Relaxed structures from a DFT study of CH3N(CH3)CH2C adsorbed on Al/Ni-terminated NiAl(110)

They can include metastable forms and reference structures, such as a clean host or a free molecule. Learned potentials proposed many of the starting structures, and made any amorphous part.

A slab (Al32C4H8NNi32), relaxed in rev-vdW-DF2 with the first 32 atoms held:
77
Lattice="9.9787 0 0 -3.3262 9.408 0 0 0 22.5" pbc="T T F"
Ni 0 0 6
Al 2.495 0 6
Ni 4.989 0 6
Al 7.484 0 6
Al -0.832 2.352 6
Ni 1.663 2.352 6
Al 4.158 2.352 6
Ni 6.652 2.352 6
Ni -1.663 4.704 6
Al 0.832 4.704 6
Ni 3.326 4.704 6
Al 5.821 4.704 6
Al -2.495 7.056 6
Ni 0 7.056 6
Al 2.495 7.056 6
Ni 4.989 7.056 6
Al 0.832 1.176 8.037
Ni 3.326 1.176 8.037
Al 5.821 1.176 8.037
Ni 8.316 1.176 8.037
Ni 0 3.528 8.037
Al 2.495 3.528 8.037
Ni 4.989 3.528 8.037
Al 7.484 3.528 8.037
Al -0.832 5.88 8.037
Ni 1.663 5.88 8.037
Al 4.158 5.88 8.037
Ni 6.653 5.88 8.037
Ni -1.663 8.232 8.037
Al 0.832 8.232 8.037
Ni 3.326 8.232 8.037
Al 5.821 8.232 8.037
Al 2.489 0.004 10.041
Ni 4.976 0.002 10.015
Al 0.842 4.713 10.033
Ni 3.344 4.695 10.016
Al 5.833 4.696 10.039
Ni 5.004 7.042 10.016
Ni -0.006 7.067 10.016
Al 2.5 7.052 10.036
Al 4.153 9.396 10.033
Ni 0.007 0.024 10.064
Ni 1.643 2.337 10.063
Al 4.161 2.35 10.054
Al -0.831 2.352 10.14
Ni 6.686 2.376 10.069
Ni 8.304 4.665 10.069
Al -2.492 7.053 10.054
Ni 3.302 1.167 11.973
Ni 5.051 3.529 11.965
Ni 6.672 5.821 11.966
Ni 1.701 5.904 11.965
Ni 3.316 8.188 11.965
Ni -1.662 8.258 11.973
Ni 8.162 0.949 12.107
Al 5.767 1.143 12.116
Ni 0.163 3.75 12.107
Al -0.819 5.942 12.119
Al 0.824 1.181 12.216
Al 2.583 3.546 12.157
Al 4.182 5.862 12.168
Al 5.833 8.143 12.157
Al 0.833 8.231 12.162
Al 7.552 3.478 12.432
C -0.694 2.256 13.032
C 8.969 2.486 14.503
N 7.723 3.351 14.565
H 6.46 1.667 14.789
H -1.129 5.124 14.802
H 8.769 1.544 15.042
H -0.194 3.011 15.029
H 5.677 3.246 15.082
H 7.097 5.296 15.095
C 6.599 2.663 15.232
C 7.967 4.64 15.241
H 6.8 2.553 16.312
H 8.141 4.484 16.32

A slab (Al32C4H8NNi32), relaxed in rev-vdW-DF2 with the first 32 atoms held:
77
Lattice="9.9787 0 0 -3.3262 9.408 0 0 0 22.5" pbc="T T F"
Ni 0 0 6
Al 2.495 0 6
Ni 4.989 0 6
Al 7.484 0 6
Al -0.832 2.352 6
Ni 1.663 2.352 6
Al 4.158 2.352 6
Ni 6.652 2.352 6
Ni -1.663 4.704 6
Al 0.832 4.704 6
Ni 3.326 4.704 6
Al 5.821 4.704 6
Al -2.495 7.056 6
Ni 0 7.056 6
Al 2.495 7.056 6
Ni 4.989 7.056 6
Al 0.832 1.176 8.037
Ni 3.326 1.176 8.037
Al 5.821 1.176 8.037
Ni 8.316 1.176 8.037
Ni 0 3.528 8.037
Al 2.495 3.528 8.037
Ni 4.989 3.528 8.037
Al 7.484 3.528 8.037
Al -0.832 5.88 8.037
Ni 1.663 5.88 8.037
Al 4.158 5.88 8.037
Ni 6.653 5.88 8.037
Ni -1.663 8.232 8.037
Al 0.832 8.232 8.037
Ni 3.326 8.232 8.037
Al 5.821 8.232 8.037
Ni 0.01 0.015 9.981
Ni 1.685 2.383 10.025
Al 4.192 2.356 10.028
Al 0.824 4.738 10.028
Ni 3.318 4.692 10.004
Al 5.819 4.669 10.026
Ni 8.311 4.705 10.039
Al 2.462 7.043 10.026
Ni 1.665 9.404 10.039
Al 2.482 0.018 10.097
Al -0.811 2.346 10.097
Ni 6.702 2.312 10.053
Ni 4.98 7.044 10.078
Ni -0.054 7.09 10.052
Al 7.446 7.071 10.099
Al 4.184 9.377 10.099
Ni 3.441 1.256 11.961
Ni 5.033 3.489 11.977
Ni 0.037 3.664 11.961
Ni 6.603 5.756 11.952
Ni 1.611 5.908 11.977
Ni 3.225 8.144 11.952
Ni 8.445 1.048 12.068
Al 4.093 5.79 12.124
Ni -1.828 8.312 12.069
Al 5.901 1.139 12.152
Al 1.007 1.425 12.167
Al 7.532 3.464 12.155
Al 2.539 3.592 12.182
Al -0.894 5.943 12.152
Al 0.755 8.257 12.155
Al 5.604 7.927 12.543
C 0.049 0.071 13.105
C 6.507 9.207 14.582
N 5.633 7.969 14.692
H 7.279 6.659 14.852
H 3.846 9.08 14.853
H 9.329 0.633 15.101
H -2.519 9.012 15.104
H 5.705 5.943 15.279
H 3.701 7.357 15.28
C 6.322 6.85 15.357
C 4.348 8.243 15.358
H 6.503 7.079 16.423
H 4.504 8.491 16.424
